Relaxed structures: amorphous SiO2/HfO2 with an oxide layer of 50% Ac and 50% Ga

Each slab has the added oxide between SiO2 below and HfO2 above. Learned potentials melted, quenched and relaxed it. DFT then relaxed only its middle, for up to 12 steps.

A slab (Ac4Ga4Hf24O108Si24), relaxed in r2SCAN:
164
Lattice="10.5 0 0 0 10.5 0 0 0 29" pbc="T T F"
O 5.676 0.878 5.102
O 5.989 3.707 5.234
O 4.788 8.552 5.317
O 7.83 5.786 5.509
O 5.156 6.067 5.864
Si 5.198 10.013 5.921
Si 5.959 2.256 5.984
Si 6.423 5.077 6.01
O -0.001 6.681 5.957
O 2.629 6.923 5.996
Si 4.192 7.309 6.224
O 2.158 2.069 6.378
O 1.403 4.589 6.373
Si 8.938 6.659 6.364
O 8.448 8.192 6.357
O 8.978 0.225 6.592
O 7.445 2.252 6.607
O 3.774 10.405 6.59
Si 1.363 6.176 6.696
O 10.113 2.678 6.9
O 6.44 9.789 6.942
O 4.737 2.256 7.084
Si 1.163 3.161 7.06
Si 8.029 9.513 7.15
Si 3.377 1.341 7.174
Si 8.837 1.728 7.204
O 6.666 4.734 7.604
O 4.245 7.67 7.821
O 8.926 6.031 7.875
O 1.363 6.406 8.324
O 6.693 7.176 8.445
O 1.645 3.34 8.615
Si 7.486 5.762 8.558
O 2.813 1.052 8.671
O 8.643 1.626 8.812
O 8.263 9.516 8.76
Si 5.213 7.354 9.062
Si 2.533 2.404 9.568
Si 8.494 0.313 9.739
O 4.775 5.888 9.729
Si 1.192 6.238 9.917
O 3.818 3.289 10.008
O 7.739 5.257 10.059
O 5.185 8.437 10.239
O 10.332 5.533 10.412
O 1.36 7.762 10.444
O 9.915 0.258 10.532
Si 3.911 4.827 10.606
O 2.367 5.353 10.614
O 7.255 0.503 10.742
O 1.627 2.044 10.858
Si 8.884 5.63 11.168
Si 0.64 0.844 11.4
O 1.652 10.121 11.553
Si 1.851 8.553 11.747
O 8.706 7.048 11.847
Si 4.999 8.423 11.861
O 3.397 8.31 12.135
O 4.334 4.609 12.154
Si 6.767 0.426 12.299
O 8.785 4.443 12.311
O 5.602 9.798 12.421
O 0.123 1.558 12.745
O 5.659 7.215 12.677
O 6.263 1.752 12.997
O 1.017 8.025 13.031
O 8.098 10.344 13.107
Ac 2.296 3.262 13.533
Ga 4.789 5.846 13.499
Ga 9.297 1.033 13.874
Si 9.115 4.183 13.865
Ac 9.114 8.032 13.89
O 2.644 1.023 14.091
O 0.182 4.346 14.224
O 3.09 6.005 14.185
O 8.631 2.697 14.38
Ga 2.085 7.466 14.434
O 5.905 5.185 14.784
O 8.563 5.291 14.965
O 9.955 10.361 15.114
Ac 6.194 2.482 15.241
Si 2.922 0.145 15.388
O 2.544 9.02 15.364
O 3.953 3.274 15.48
O 0.637 6.941 15.535
O 7.336 7.992 15.542
O 4.577 0.163 15.677
O 7.391 0.358 16.194
O 1.618 3.822 16.182
Hf 6.009 9.346 16.216
Hf 10.392 5.187 16.288
Hf 6.767 6.052 16.335
O 2.027 0.802 16.638
Ga 9.123 0.017 16.711
Si 3.186 3.94 16.709
O 5.161 7.523 16.691
O 8.79 6.337 17.205
O 6.736 4.171 17.259
O 3.754 5.261 17.409
Ac 1.601 8.023 17.639
Hf 1.086 2.239 17.713
O 10.088 3.726 17.788
O 9.745 9.093 17.853
O 9.893 1.08 18.01
O 0.934 5.809 18.044
O 2.972 3.074 18.125
O 3.614 9.326 18.14
O 6.584 9.264 18.178
Hf 8.329 7.718 18.624
O 6.604 6.585 18.679
Hf 4.917 7.758 18.722
O 7.3 1.839 19.06
Hf 6.793 3.725 19.166
Hf 3.223 4.821 19.435
O 3.35 6.806 19.382
O 1.475 1.21 19.459
O 4.8 1.178 19.532
Hf 10.22 5.022 19.525
Hf 3.228 0.09 19.649
Hf 10.291 10.382 19.642
Hf 6.521 0.181 19.704
O 9.555 6.879 19.767
O 4.978 4.056 20.04
O 1.363 9.22 20.005
O 1.434 4.117 20.138
O 8.49 4.105 20.097
O 8.421 9.502 20.092
O 4.989 9.178 20.224
O 10.199 -0.001 21.781
O 3.208 5.244 21.779
O 6.705 5.247 21.778
O 10.199 5.248 21.779
O 3.207 10.494 21.779
O 6.706 10.498 21.78
O 3.211 2.718 21.971
O 6.711 2.721 21.976
O 10.211 2.723 21.977
O 3.212 7.969 21.972
O 6.712 7.971 21.977
O 10.21 7.973 21.977
Hf 1.461 3.835 22.263
Hf 4.961 3.836 22.263
Hf 8.46 3.838 22.266
Hf 1.462 9.085 22.264
Hf 4.962 9.085 22.265
Hf 8.46 9.088 22.268
Hf 3.211 1.249 23.363
Hf 6.711 1.25 23.366
Hf 10.21 1.252 23.366
Hf 3.211 6.498 23.361
Hf 6.711 6.498 23.365
Hf 10.21 6.501 23.364
O 1.458 5.206 23.731
O 4.961 5.205 23.735
O 8.456 5.208 23.738
O 1.458 10.456 23.733
O 4.962 10.455 23.736
O 8.456 10.459 23.74
O 1.464 2.397 23.789
O 4.959 2.397 23.79
O 8.462 2.4 23.792
O 1.463 7.646 23.789
O 4.96 7.647 23.79
O 8.462 7.65 23.792

A slab (Ac4Ga4Hf24O108Si24), relaxed in r2SCAN:
164
Lattice="10.5 0 0 0 10.5 0 0 0 29" pbc="T T F"
O 8.543 4.627 5.238
O 1.223 1.496 5.269
O 0.797 4.043 5.262
O 10.306 6.548 5.26
O 5.775 4.204 5.499
O 3.434 2.932 5.553
O 0.224 9.252 5.598
Si 10.056 5 5.742
Si 1.808 2.898 5.878
Si 1.114 0.074 6.05
Si 7.151 4.893 6.062
O 6.842 6.506 6.094
O 2.092 7.518 6.09
Si 0.482 7.724 6.142
O 2.669 10.062 6.104
O 4.549 8.046 6.4
Si 4.738 3.371 6.456
Si 3.081 8.616 6.738
Si 5.918 7.465 7.031
O 5.706 2.26 7.226
O 0.391 0.531 7.418
O 10.038 4.964 7.373
O 1.788 3.089 7.515
O 7.397 4.171 7.509
O 6.677 8.809 7.513
O 8.363 1.619 7.604
O 4.088 4.281 7.652
O 0.072 7.45 7.718
Si 7.131 2.637 7.993
Si 9.507 0.617 8.226
O 5.611 6.534 8.323
O 2.691 8.867 8.303
O 8.942 9.605 8.331
Si 2.647 4.184 8.388
O 1.87 5.605 8.377
Si 0.286 5.98 8.398
Si 7.537 9.067 8.858
O 4.547 0.233 9.027
Si 3.156 10.003 9.45
O 6.581 2.172 9.479
O 7.687 7.608 9.535
O 9.76 1.013 9.763
O 2.971 3.471 9.828
Si 6.383 6.626 9.785
O 2.164 0.816 9.912
O 10.276 5.985 9.909
O 6.875 10.085 9.908
Si 5.79 0.824 9.978
O 7.033 5.159 10.091
Si 2.184 2.323 10.652
O 0.679 2.917 10.7
O 3.07 9.145 10.811
O 8.608 3.116 10.92
Si 9.825 2.068 10.999
O 5.561 7.241 11.002
Si 7.718 4.419 11.331
O 5.266 0.799 11.472
Si 10.1 6.349 11.463
O 9.539 7.901 11.652
O 8.909 5.386 12.045
Ac 0.945 9.762 11.976
O 2.627 2.109 12.203
O 10.006 1.164 12.309
Ac 5.04 9.118 12.34
O 0.891 6.307 12.403
O 6.767 4.083 12.549
Ga 8.627 8.115 13.214
O 7.538 9.549 13.253
O 2.965 10.279 13.357
Si 2.982 1.375 13.632
O 4.419 1.956 14.15
O 10.276 8.617 14.177
Ac 8.121 3.829 14.365
O 8.04 6.879 14.419
O 10.477 3.919 14.709
Ac 0.999 6.112 14.74
O 1.886 1.635 14.795
O 6.972 1.567 14.832
Ga 7.522 10.326 14.896
O 3.176 7.013 15.164
Si 5.465 1.986 15.36
Ga 1.148 2.966 15.717
Si 10.255 9.146 15.711
O 6.435 9.098 15.796
O 9.168 10.383 15.91
O 5.691 3.496 15.967
O 5.556 6.28 16.203
O 1.277 9.199 16.214
O 2.222 4.411 16.254
Hf 7.498 7.153 16.28
O 8.453 5.185 16.419
Si 4.072 6.942 16.435
O 5.072 0.94 16.496
O 9.44 8.076 16.712
O 4.178 8.274 17.369
O 0.714 2.785 17.584
Hf 5.452 4.574 17.614
Hf 5.473 9.892 17.633
O 3.644 5.953 17.787
Ga 1.894 9.727 17.87
O 7.301 0.589 17.985
O 7.169 8.56 17.996
O 0.25 0.099 18.193
O 3.465 0.123 18.213
Hf 2.033 4.406 18.248
O 0.208 5.563 18.175
O 7.112 6.042 18.162
Hf 8.871 9.809 18.182
Hf 8.762 4.707 18.342
O 4.004 3.398 18.412
O 6.888 3.548 18.552
O 1.847 8.225 19.009
Hf 0.314 1.775 19.412
O 9.148 2.997 19.374
Hf 3.543 1.694 19.523
Hf 7.338 1.852 19.528
Hf 3.757 7.282 19.501
O 9.16 8.312 19.522
Hf 0.252 7.036 19.571
Hf 7.018 7.368 19.639
O 5.316 8.559 19.692
O 1.896 3.045 19.764
O 5.458 1 19.905
O 8.925 0.54 19.974
O 8.9 5.846 20.034
O 2.06 5.874 19.992
O 5.348 5.964 19.964
O 1.907 0.574 20.105
O 0.183 1.793 21.655
O 3.69 1.79 21.65
O 7.195 1.79 21.651
O 0.193 7.045 21.664
O 3.699 7.045 21.656
O 7.194 7.043 21.659
O 3.694 4.516 21.841
O 3.69 9.764 21.849
O 0.191 4.519 21.854
O 7.193 4.515 21.85
O 0.189 9.765 21.856
O 7.193 9.762 21.852
Hf 1.939 0.382 22.139
Hf 5.442 0.378 22.133
Hf 8.939 0.382 22.14
Hf 1.944 5.635 22.14
Hf 5.444 5.634 22.138
Hf 8.941 5.635 22.146
Hf 0.19 3.047 23.24
Hf 3.692 3.047 23.232
Hf 7.19 3.042 23.237
Hf 0.191 8.298 23.25
Hf 3.692 8.296 23.243
Hf 7.191 8.295 23.246
O 1.939 1.755 23.607
O 5.442 1.751 23.602
O 8.937 1.752 23.613
O 1.95 7.003 23.614
O 5.442 7 23.616
O 8.94 7.002 23.622
O 1.945 4.195 23.662
O 5.438 4.193 23.663
O 8.939 4.194 23.67
O 1.941 9.446 23.67
O 5.441 9.444 23.666
O 8.939 9.446 23.674

A slab (Ac4Ga4Hf24O108Si24), relaxed in r2SCAN:
164
Lattice="10.5 0 0 0 10.5 0 0 0 29" pbc="T T F"
O 5.078 5.465 5.128
O 4.267 8.167 5.074
O 4.216 2.88 5.202
O 3.462 0.288 5.317
O 9.48 2.924 5.514
O 1.594 2.156 5.596
O 6.843 3.628 5.566
O 1.657 8.867 5.713
Si 5.261 3.991 5.827
Si 5.203 6.975 5.753
Si 3.259 9.254 5.824
O 10.28 0.239 5.949
Si 3.172 1.799 5.873
O 6.788 7.422 5.856
O 8.656 5.58 6.037
Si 0.085 1.847 6.145
Si 8.335 3.964 6.141
O 9.494 8.159 6.085
Si 0.212 9.227 6.436
Si 8.275 7.118 6.517
O 4.516 6.729 7.193
O 4.916 3.97 7.44
O 3.715 9.208 7.395
O 3.427 1.845 7.484
O 0.013 2.103 7.747
O 8.313 3.641 7.722
O 8.092 7.309 8.137
O 0.502 9.185 8.055
Si 3.869 7.798 8.193
Si 4.4 2.756 8.413
Si 9.313 2.744 8.615
O 2.362 7.375 8.62
O 5.733 1.923 8.808
O 8.356 1.519 9.082
Si 1.007 8.12 9.167
O 10.28 7.104 9.468
Si 8.662 7.115 9.632
O 4.75 7.937 9.557
Si 6.986 1.816 9.85
O 3.758 3.354 9.764
O 9.955 3.426 9.88
O 5.889 5.633 10.332
O 8.379 5.714 10.417
O 7.881 8.346 10.377
O 1.198 8.963 10.532
O 7.037 3.246 10.656
Si 4.874 6.825 10.74
O 6.842 0.47 10.807
O 1.632 4.359 10.809
O 3.481 6.011 10.817
Si 3.217 4.408 10.942
Si 7.121 4.853 11.057
Si 0.364 3.458 11.217
Si 7.809 9.681 11.317
O 9.364 10.11 11.451
O 0.988 1.972 11.612
Si 0.171 9.146 11.805
O 5.212 7.462 12.194
Ac 4.265 1.354 12.324
O 3.88 3.887 12.307
O 10.036 4.125 12.373
O 10.183 7.779 12.425
O 7.093 5.082 12.643
O 7.086 9.237 12.69
O 1.08 10.034 12.822
Si 0.986 1.161 13.035
Si 5.718 8.616 13.35
Ac 9.277 5.929 13.503
O 4.524 9.678 13.473
O 10.059 1.421 13.742
O 2.363 1.397 13.834
O 5.77 1.927 13.84
Ac 4.865 5.446 14.171
O 6.06 7.691 14.652
O 10.24 3.66 15.043
O 3.092 7.264 15.017
Si 9.829 2.076 15.197
Ac 2.544 9.611 15.471
Hf 6.406 1.525 15.585
O 6.681 10.076 15.601
O 8.321 2.016 15.707
O 3.424 4.698 15.899
O 5.927 3.68 15.986
O 0.57 5.885 15.981
O 0.413 1.336 16.146
O 8.567 5.339 16.05
Si 10.059 4.695 16.286
Ga 2.349 6.184 16.256
O 0.579 8.797 16.531
Hf 6.264 8.562 16.782
O 4.711 1.573 16.898
Ga 7.045 4.791 16.894
Ga 4.188 3.386 16.953
O 5.828 6.214 17.054
O 4.391 9.236 17.157
Ga 1.14 1.986 17.628
O 10.232 3.783 17.597
O 8.038 7.953 17.702
O 2.429 3.268 17.753
O 2.377 0.513 17.981
Hf 9.923 8.801 18.021
O 2.653 6.666 18.09
O 6.515 10.175 18.234
O 7.676 3.897 18.396
O 9.397 0.205 18.531
Hf 4.565 0.256 18.551
O 4.672 4.027 18.725
Hf 4.709 6.261 18.799
O 10.095 6.94 18.89
O 5.828 7.849 19.1
O 0.771 2.211 19.524
Hf 9.686 3.793 19.506
Hf 7.765 0.337 19.626
O 0.899 8.925 19.619
O 5.961 1.611 19.656
Hf 2.591 3.69 19.7
Hf 1.396 6.87 19.699
Hf 7.662 7.131 19.657
Hf 1.761 0.194 19.858
Hf 6.469 3.542 19.924
O 0.882 4.885 19.853
O 6.168 5.583 20.028
O 3.512 9.657 20.02
O 3.304 1.903 20.272
O 8.496 2.244 20.266
O 8.692 5.366 20.322
O 3.308 5.606 20.293
O 8.383 8.951 20.271
O 2.099 0.256 21.889
O 7.349 0.253 21.89
O 2.099 3.754 21.891
O 7.347 3.755 21.891
O 2.099 7.255 21.889
O 7.35 7.251 21.889
O 4.627 0.255 22.09
O 9.879 0.252 22.089
O 9.877 3.749 22.09
O 4.627 3.758 22.09
O 4.628 7.256 22.088
O 9.878 7.253 22.087
Hf 3.517 2.006 22.374
Hf 8.766 2.001 22.375
Hf 3.516 5.507 22.375
Hf 8.767 5.502 22.374
Hf 3.517 9.004 22.374
Hf 8.768 9.003 22.374
Hf 0.855 0.251 23.477
Hf 6.102 0.254 23.477
Hf 0.853 3.75 23.477
Hf 6.102 3.755 23.478
Hf 0.852 7.251 23.476
Hf 6.104 7.253 23.476
O 2.151 2.002 23.847
O 7.397 2.003 23.846
O 2.151 5.505 23.848
O 7.401 5.506 23.849
O 2.151 9.003 23.847
O 7.399 9.006 23.846
O 4.957 2.007 23.902
O 10.209 2 23.902
O 4.96 5.507 23.901
O 10.21 5.501 23.899
O 4.959 9.004 23.901
O 10.209 9.001 23.901

A slab (Ac4Ga4Hf24O108Si24), relaxed in r2SCAN:
164
Lattice="10.5 0 0 0 10.5 0 0 0 29" pbc="T T F"
O 6.141 0.869 5.081
O 4.824 8.987 5.202
O 6.362 3.542 5.308
O 5.346 5.989 5.259
O 8.602 1.873 5.368
O 3.577 0.885 5.701
Si 7.016 2.098 5.708
Si 4.957 0.007 5.809
O 0.947 1.643 5.842
O 10.083 3.88 5.831
O 1.465 5.712 5.935
O 9.335 6.486 5.892
Si 5.143 7.518 5.869
Si 9.977 2.309 6.177
Si 5.979 4.816 6.237
O 6.708 7.78 6.349
Si 10.425 5.354 6.387
Si 2.174 0.802 6.522
O 1.809 9.721 6.494
O 3.753 7.246 6.732
Si 7.979 6.825 6.767
O 7.331 5.355 6.957
Si 2.366 6.455 7.086
O 6.782 2.084 7.321
O 5.356 10.391 7.407
O 5.014 4.557 7.518
O 1.222 7.476 7.631
O 9.706 1.882 7.723
Si 1.21 9.049 7.841
O 10.347 5.186 8.003
O 2.41 1.189 8.118
O 8.545 7.534 8.087
O 10.334 9.829 8.117
Si 6.513 0.741 8.178
O 2.702 5.34 8.213
O 7.905 10.429 8.196
Si 9.359 0.531 8.557
Si 4.13 4.897 8.834
O 2.204 9.295 9.104
Si 2.494 0.326 9.493
Si 9.882 4.902 9.516
O 6.163 1.205 9.696
O 3.898 3.551 9.693
Si 8.497 7.521 9.727
O 8.702 3.875 9.786
O 4.809 5.99 9.779
O 9.3 0.973 10.144
O 6.961 7.21 10.145
O 9.484 6.322 10.167
O 0.724 4.371 10.336
O 3.832 0.327 10.379
O 1.323 0.926 10.383
O 8.901 8.841 10.53
Si 5.197 0.875 10.98
Si 5.803 6.478 10.952
Si 0.003 0.922 11.264
Si 3.789 3.429 11.298
Ac 7.68 2.843 11.562
O 4.976 2.373 11.666
Si 0.97 3.583 11.692
O 2.379 2.787 11.76
O 6.492 5.249 11.843
O 10.337 2.436 11.967
O 3.826 4.846 12.021
O 5.042 7.487 11.975
O 6.043 0.109 12.066
Ga 9.34 8.866 12.332
O 10.448 10.348 12.397
O 10.178 7.348 12.665
O 1.028 4.597 12.986
O 8.544 4.96 13.36
Ga 2.846 5.162 13.501
Si 6.94 5.299 13.485
Ga 10.144 5.896 13.615
Si 5.091 7.518 13.607
O 8.261 9.515 13.722
O 7.584 1.826 13.812
O 6.497 6.764 13.989
Hf 6.496 0.113 14.081
O 6.227 4.098 14.248
O 3.832 6.617 14.187
O 5.082 8.975 14.278
O 3.313 4.093 14.929
O 0.987 6.165 14.905
O 4.969 1.224 14.96
O 9.687 1.458 15.331
Ga 8.274 2.735 15.34
O 0.235 8.729 15.25
Hf 9.296 10.046 15.488
Hf 5.13 3.08 15.817
Ac 1.165 2.828 15.876
Si 0.947 7.476 15.919
O 9.283 4.204 15.959
O 7.282 10.074 16.019
O 2.524 7.807 16.186
Hf 3.425 5.899 16.257
O 8.287 7.289 16.258
O 6.894 2.52 16.541
Ac 3.964 9.941 16.523
O 1.722 0.46 16.588
O 5.185 5.166 16.679
O 2.024 4.773 17.068
O 0.298 6.901 17.333
Hf 8.894 5.674 17.401
O 4.031 2.442 17.455
Hf 7.588 8.546 17.553
O 9.528 9.802 17.611
O 5.588 8.318 17.706
O 0.215 2.083 17.94
O 7.377 4.667 18.157
Hf 0.89 0.193 18.302
O 3.515 6.514 18.259
Hf 5.804 5.926 18.578
Hf 1.464 5.734 18.746
O 2.648 9.574 18.711
O 7.802 7.005 18.769
O 10.12 4.817 18.886
Ac 7.034 2.498 19.11
O 5.059 4.252 19.421
Hf 3.672 2.834 19.534
Hf 0.194 2.982 19.729
O 2.004 4.112 19.746
Hf 3.543 8.045 19.684
O 1.731 1.515 19.926
O 5.076 1.539 20.082
O 9.07 1.832 20.108
O 1.868 7.098 20.138
O 5.233 7.034 20.154
O 0.076 2.934 21.777
O 3.57 2.937 21.776
O 7.078 2.933 21.774
O 0.075 8.183 21.773
O 3.57 8.186 21.772
O 7.078 8.184 21.77
O 0.079 0.407 21.967
O 3.578 0.411 21.966
O 7.079 0.409 21.968
O 0.081 5.656 21.968
O 3.578 5.66 21.967
O 7.08 5.658 21.962
Hf 1.828 1.528 22.26
Hf 5.329 1.526 22.259
Hf 8.83 1.525 22.26
Hf 1.828 6.777 22.259
Hf 5.33 6.775 22.254
Hf 8.83 6.775 22.255
Hf 0.079 4.19 23.361
Hf 3.578 4.193 23.359
Hf 7.08 4.192 23.355
Hf 0.078 9.439 23.357
Hf 3.577 9.442 23.357
Hf 7.079 9.438 23.355
O 1.827 2.901 23.732
O 5.327 2.901 23.727
O 8.829 2.898 23.73
O 5.328 8.149 23.722
O 8.828 8.147 23.725
O 1.826 8.15 23.728
O 1.829 0.092 23.786
O 5.328 0.09 23.785
O 8.829 0.088 23.787
O 1.831 5.343 23.788
O 5.331 5.341 23.782
O 8.828 5.341 23.784

A slab (Ac4Ga4Hf24O108Si24), relaxed in r2SCAN:
164
Lattice="10.5 0 0 0 10.5 0 0 0 29" pbc="T T F"
O 1.266 4.502 5.142
O 9.204 5.132 5.319
O 0.423 7.21 5.251
O 2.024 1.841 5.468
O 6.231 4.824 5.507
O 1.295 9.807 5.535
O 7.524 7.031 5.576
Si 0.225 5.643 5.707
O 9.134 9.117 5.69
O 6.347 9.361 5.657
O 3.734 3.728 5.851
Si 7.704 5.474 5.914
Si 2.143 3.384 5.971
Si 0.193 8.676 5.976
Si 7.675 8.526 6.137
O 3.873 10.435 6.059
Si 2.305 0.413 6.201
Si 4.957 4.532 6.536
Si 5.14 9.681 6.732
O 4.251 5.845 7.174
O 0.579 5.734 7.301
O 1.551 3.405 7.513
O 7.866 5.01 7.462
O 4.654 8.32 7.472
O 0.396 8.59 7.567
O 2.048 0.667 7.785
O 5.615 3.677 7.753
O 7.579 8.41 7.763
O 5.914 10.472 7.934
O 7.849 2.363 8.202
Si 7.139 3.821 8.282
Si 4.088 7.032 8.261
Si 1.022 4.642 8.425
O 2.556 7.418 8.612
Si 7.001 9.549 8.757
Si 1.189 8.236 8.915
O 8.26 10.44 9.164
Si 2.173 0.609 9.442
O 2.291 4.935 9.447
Si 7.84 1.452 9.547
O 10.275 4.676 9.47
O 4.873 6.613 9.626
O 1.673 9.566 9.728
O 7.158 4.263 9.829
O 0.152 7.342 9.822
O 3.71 0.973 9.911
O 6.196 8.877 9.966
O 6.33 1.38 10.146
O 1.277 1.6 10.376
O 8.919 1.979 10.545
Si 10.232 5.943 10.527
Si 4.922 1.329 10.966
Si 2.305 4.941 11.077
O 8.754 5.884 11.183
Si 4.931 6.506 11.232
Si 7.504 4.845 11.266
Si 6.003 9.211 11.524
O 0.935 5.672 11.612
O 2.495 3.506 11.717
O 3.48 5.921 11.72
O 6.127 5.55 11.769
Si 1.471 2.226 11.915
O 4.95 2.619 11.908
O 4.995 10.444 11.898
O 5.165 7.889 12.065
O 7.428 9.6 12.089
Ga 9 2.261 12.276
O 7.716 3.696 12.422
O 0.135 3.021 12.475
O 1.972 1.119 12.961
Hf 5.824 3.338 13.64
O 9.621 9.019 13.749
Ga 8.14 10.165 13.721
O 8.952 1.294 13.813
O 9.504 6.132 14.266
O 6.063 1.608 14.37
O 4.598 4.783 14.41
Ac 2.779 6.405 14.405
O 2.833 8.803 14.546
Ac 0.929 10.294 14.585
Ac 4.96 10.018 14.853
O 1.782 4.233 14.971
O 7.048 4.287 15.003
O 7.203 9.006 14.984
Ac 9.484 3.932 15.051
Hf 8.879 7.687 15.122
O 3.497 1.903 15.635
Si 2.196 2.901 15.719
Ga 5.885 5.558 15.734
O 0.779 2.03 15.792
O 4.652 7.089 15.911
O 0.062 7.98 16.117
O 7.483 6.61 16.482
O 5.064 10.468 17.308
O 9.778 0.168 17.394
O 2.284 3.132 17.4
O 9.879 5.383 17.353
O 5.362 5.255 17.524
O 2.409 8.23 17.548
O 2.224 0.515 17.645
O 9.124 2.744 17.583
O 2.333 5.797 17.551
Hf 3.997 1.734 17.722
O 5.904 2.498 17.803
Hf 0.645 7.015 17.81
Hf 0.511 1.724 17.857
Hf 4.076 7.016 17.897
Si 7.474 7.029 18.047
Ga 7.591 1.981 18.281
O 8.752 8.006 18.273
O 6.129 7.903 18.352
Hf 9.379 4.409 19.032
Hf 5.709 4.2 19.138
Hf 2.287 4.449 19.09
Hf 2.299 9.615 19.076
Hf 5.581 9.742 19.081
Hf 9.439 9.731 19.057
O 7.575 5.87 19.225
O 0.571 8.516 19.245
O 7.514 0.337 19.259
O 3.933 3.2 19.26
O 0.564 3.254 19.265
O 4.005 8.525 19.405
O 7.586 3.356 19.542
O 0.521 0.562 19.611
O 4.043 0.585 19.561
O 0.553 5.808 19.584
O 4.015 5.76 19.593
O 2.284 4.691 21.209
O 5.788 4.683 21.212
O 9.284 4.686 21.209
O 2.279 9.937 21.209
O 5.786 9.934 21.214
O 9.276 9.937 21.212
O 2.285 1.961 21.41
O 5.785 1.958 21.417
O 9.283 1.962 21.413
O 2.283 7.213 21.394
O 5.781 7.207 21.402
O 9.28 7.211 21.399
Hf 0.531 0.847 21.698
Hf 4.032 0.847 21.704
Hf 7.533 0.844 21.705
Hf 0.531 6.096 21.687
Hf 4.03 6.094 21.692
Hf 7.532 6.092 21.692
Hf 2.285 3.433 22.795
Hf 5.786 3.429 22.799
Hf 9.286 3.432 22.797
Hf 2.281 8.677 22.788
Hf 5.783 8.675 22.792
Hf 9.281 8.675 22.791
O 0.536 2.281 23.226
O 4.034 2.281 23.231
O 7.536 2.279 23.233
O 0.533 4.722 23.16
O 4.032 4.72 23.164
O 7.536 4.72 23.167
O 0.532 7.526 23.214
O 4.029 7.525 23.218
O 7.531 7.523 23.219
O 0.527 9.966 23.163
O 4.027 9.965 23.166
O 7.53 9.963 23.172

A slab (Ac4Ga4Hf24O108Si24), relaxed in r2SCAN:
164
Lattice="10.5 0 0 0 10.5 0 0 0 29" pbc="T T F"
O 4.432 2.27 5.072
O 1.666 3.479 5.189
O 6.175 0.134 5.357
O 9.395 3.806 5.416
O 7.003 2.709 5.49
O 8.606 9.774 5.741
Si 5.783 1.675 5.799
Si 3.135 2.977 5.805
O 7.207 5.324 6.032
O 6.801 7.912 6.014
Si 0.353 3.848 6.14
Si 7.929 3.869 6.142
O 0.163 8.031 6.064
Si 7.053 9.508 6.183
O 0.58 0.2 6.297
O 3.737 4.37 6.37
O 2.503 6.864 6.516
Si 10.016 9.482 6.48
O 2.725 1.775 6.81
O 0.433 5.36 6.757
Si 6.63 6.561 6.919
Si 0.928 6.899 6.97
Si 3.577 5.791 7.116
O 5.041 6.431 7.207
Si 1.262 1.297 7.3
O 0.365 2.667 7.287
O 5.627 1.62 7.433
O 8.175 3.65 7.729
O 6.676 9.743 7.756
O 9.646 9.429 8.048
O 7.392 6.573 8.363
Si 6.426 0.661 8.491
O 2.892 5.455 8.547
O 0.65 7.372 8.525
O 1.536 0.612 8.729
O 7.923 1.244 8.754
Si 8.064 2.831 9.124
Si 10.223 8.475 9.223
O 5.593 0.498 9.869
Si 7.623 7.044 9.886
O 9.403 3.006 10.04
O 6.794 3.184 10.028
Si 3.463 5.164 10.018
O 5.012 5.499 10.147
O 9.057 7.795 10.07
Si 1.73 10.411 10.144
O 0.643 9.249 10.304
O 3.154 3.619 10.419
O 6.498 8.074 10.446
O 3.248 9.955 10.353
O 7.761 5.828 10.917
Si 4.525 0.215 11.039
Ga 6.347 4.631 10.992
O 2.608 6.128 11.032
O 1.41 0.935 11.405
Si 9.7 3.104 11.617
O 0.702 3.541 11.863
Si 6.535 8.712 11.93
O 4.022 1.432 11.95
O 7.789 9.722 12.025
Hf 2.607 2.884 12.106
O 5.161 9.618 12.101
O 9.582 1.521 12.297
O 8.675 3.943 12.504
Si 2.742 6.1 12.63
Si 0.519 0.81 12.778
O 5.936 4.49 12.794
Ga 8.002 0.658 13.038
O 2.987 4.516 13.175
O 6.584 7.67 13.172
Ac 9.447 6.38 13.291
O 4.012 6.877 13.282
O 0.15 9.835 13.263
O 1.431 6.621 13.389
O 6.816 1.83 13.679
Ga 7.344 3.646 13.812
Ga 5.725 6.072 13.801
O 1.361 1.669 13.854
O 8.684 0.17 14.723
O 7.423 5.369 14.732
Ac 4.432 9.189 14.697
Si 9.923 9.576 14.772
O 9.492 8.079 14.884
O 10.396 4.995 15.087
O 8.524 2.954 15.197
Ac 2.423 5.621 15.582
O 5.129 6.088 15.572
O 3.418 0.881 15.671
O 0.487 10.175 15.819
O 6.123 10.232 15.829
Hf 7.209 1.311 15.911
Hf 1.414 1.37 16.041
O 5.585 2.617 15.995
Si 9.591 3.924 15.987
O 2.965 8.112 16.204
Si 4.248 1.967 16.607
O 0.249 2.914 16.565
Hf 6.748 5.712 16.799
O 2.933 2.986 16.87
O 8.672 4.636 17.149
O 7.657 7.245 17.628
O 8.012 1.409 17.737
O 1.878 6.159 17.799
O 4.609 1.299 18.025
O 1.392 0.947 18.067
O 4.741 6.799 18.086
Hf 3.052 7.88 18.139
O 6.324 4.65 18.481
Hf 2.119 2.9 18.869
O 1.194 8.311 19.04
O 0.617 4.189 19.281
O 3.325 9.583 19.272
O 3.532 4.081 19.385
Hf 7.988 7.935 19.391
O 9.421 9.492 19.435
O 6.628 9.583 19.422
Hf 8.202 0.575 19.517
Ac 8.565 4.032 19.517
Hf 4.931 0.275 19.645
Hf 4.853 5.553 19.597
Hf 1.087 6.146 19.603
Hf 1.227 10.204 19.614
O 9.647 6.655 20.028
O 9.793 1.685 20.141
O 2.776 1.467 20.176
O 6.48 1.615 20.186
O 3.007 6.72 20.151
O 6.526 6.775 20.219
O 1.17 0.242 21.781
O 4.672 0.245 21.78
O 8.178 0.241 21.781
O 1.169 5.491 21.782
O 4.668 5.494 21.78
O 8.178 5.493 21.781
O 1.17 2.77 21.977
O 4.667 2.773 21.974
O 8.167 2.77 21.979
O 1.166 8.02 21.98
O 4.666 8.021 21.977
O 8.164 8.019 21.979
Hf 2.918 1.658 22.264
Hf 6.416 1.66 22.265
Hf 9.918 1.657 22.264
Hf 2.916 6.909 22.266
Hf 6.415 6.908 22.267
Hf 9.916 6.907 22.267
Hf 1.169 4.243 23.366
Hf 4.667 4.244 23.364
Hf 8.171 4.243 23.365
Hf 1.167 9.494 23.366
Hf 4.667 9.494 23.366
Hf 8.167 9.493 23.366
O 2.917 0.289 23.737
O 6.419 0.288 23.735
O 9.919 0.287 23.739
O 2.917 5.539 23.739
O 6.418 5.537 23.736
O 9.92 5.538 23.741
O 2.919 3.098 23.79
O 6.415 3.098 23.79
O 9.919 3.097 23.788
O 2.918 8.349 23.791
O 6.413 8.347 23.794
O 9.915 8.347 23.791
